Relaxed surfaces of YPaO4 (C2/m)

Miller indices refer to the conventional cell with roughly a = 6.6 Å, b = 11.4 Å, c = 12.6 Å, beta = 100.0°. A slab's termination, or an adsorbate's site, needn't be the most stable one. Unless it was free, the lattice is the bulk crystal's, which may come from another functional.

A (001) slab (24 O, 6 Pa and 6 Y atoms), relaxed in HSE06+D4 with the first 24 atoms held:
36
Lattice="6.5764 0 0 3.2882 5.6996 0 0 0 26.43" pbc="T T F"
O 4.318 1.984 6.541
O 7.606 3.716 6.541
O 1.213 0 6.552
Pa 2.182 1.913 7.346
Pa 5.47 3.787 7.346
Y 5.487 0 7.391
O 6.584 1.929 8.033
O 3.295 3.77 8.033
O 3.27 0 8.073
O 2.207 1.864 9.518
O 5.495 3.836 9.518
O 5.435 0 9.608
Y 6.559 1.894 10.442
Y 3.271 3.806 10.442
Pa 3.347 0 10.453
O 1.175 0 11.18
O 4.338 1.841 11.167
O 7.626 3.858 11.167
O 3.22 0 12.75
O 6.634 1.841 12.763
O 3.345 3.858 12.763
Pa 1.048 0 13.477
Y 4.412 1.894 13.488
Y 7.7 3.806 13.488
O 5.543 0 14.295
O 2.19 1.866 14.397
O 5.478 3.833 14.397
O 1.118 0 15.803
O 4.392 1.922 15.859
O 7.68 3.778 15.859
Y 5.484 0 16.485
Pa 2.215 1.916 16.529
Pa 5.503 3.784 16.529
O 3.16 0 17.307
O 6.664 1.994 17.318
O 3.375 3.706 17.318

A (001) slab with H2O added as an adsorbate (2 H, 25 O, 6 Pa and 6 Y atoms), relaxed in HSE06+D4 with the first 24 atoms held:
39
Lattice="6.5764 0 0 3.2882 5.6996 0 0 0 26.43" pbc="T T F"
O 4.318 1.984 6.541
O 7.606 3.716 6.541
O 1.213 0 6.552
Pa 2.182 1.913 7.346
Pa 5.47 3.787 7.346
Y 5.487 0 7.391
O 6.584 1.929 8.033
O 3.295 3.77 8.033
O 3.27 0 8.073
O 2.207 1.864 9.518
O 5.495 3.836 9.518
O 5.435 0 9.608
Y 6.559 1.894 10.442
Y 3.271 3.806 10.442
Pa 3.347 0 10.453
O 1.175 0 11.18
O 4.338 1.841 11.167
O 7.626 3.858 11.167
O 3.22 0 12.75
O 6.634 1.841 12.763
O 3.345 3.858 12.763
Pa 1.048 0 13.477
Y 4.412 1.894 13.488
Y 7.7 3.806 13.488
O 5.548 0.003 14.276
O 2.19 1.856 14.404
O 5.492 3.84 14.404
O 4.412 1.922 15.849
O 4.376 5.69 15.826
O 7.717 3.786 15.869
Y 5.452 0.02 16.513
Pa 2.224 1.909 16.531
Pa 5.516 3.787 16.53
O 3.131 0.01 17.287
O 6.703 2.043 17.363
O 3.444 3.63 17.402
H 3.073 4.808 18.832
H 6.403 0.665 19.019
O 9.101 5.603 18.964

A (001) slab with H2O added as an adsorbate (2 H, 25 O, 6 Pa and 6 Y atoms), relaxed in HSE06+D4 with the first 24 atoms held:
39
Lattice="6.5764 0 0 3.2882 5.6996 0 0 0 26.43" pbc="T T F"
O 4.318 1.984 6.541
O 7.606 3.716 6.541
O 1.213 0 6.552
Pa 2.182 1.913 7.346
Pa 5.47 3.787 7.346
Y 5.487 0 7.391
O 6.584 1.929 8.033
O 3.295 3.77 8.033
O 3.27 0 8.073
O 2.207 1.864 9.518
O 5.495 3.836 9.518
O 5.435 0 9.608
Y 6.559 1.894 10.442
Y 3.271 3.806 10.442
Pa 3.347 0 10.453
O 1.175 0 11.18
O 4.338 1.841 11.167
O 7.626 3.858 11.167
O 3.22 0 12.75
O 6.634 1.841 12.763
O 3.345 3.858 12.763
Pa 1.048 0 13.477
Y 4.412 1.894 13.488
Y 7.7 3.806 13.488
O 5.539 0.009 14.303
O 2.172 1.853 14.379
O 5.493 3.825 14.403
O 1.132 0.008 15.798
O 4.325 1.929 15.875
O 7.736 3.753 15.884
Y 5.487 0.01 16.485
Pa 2.186 1.891 16.534
Pa 5.505 3.788 16.538
O 6.608 1.969 17.273
O 6.475 5.648 17.316
O 3.47 3.804 17.394
H 3.082 2.863 18.881
O 2.508 2.1 19.111
H 3.08 1.349 19.297
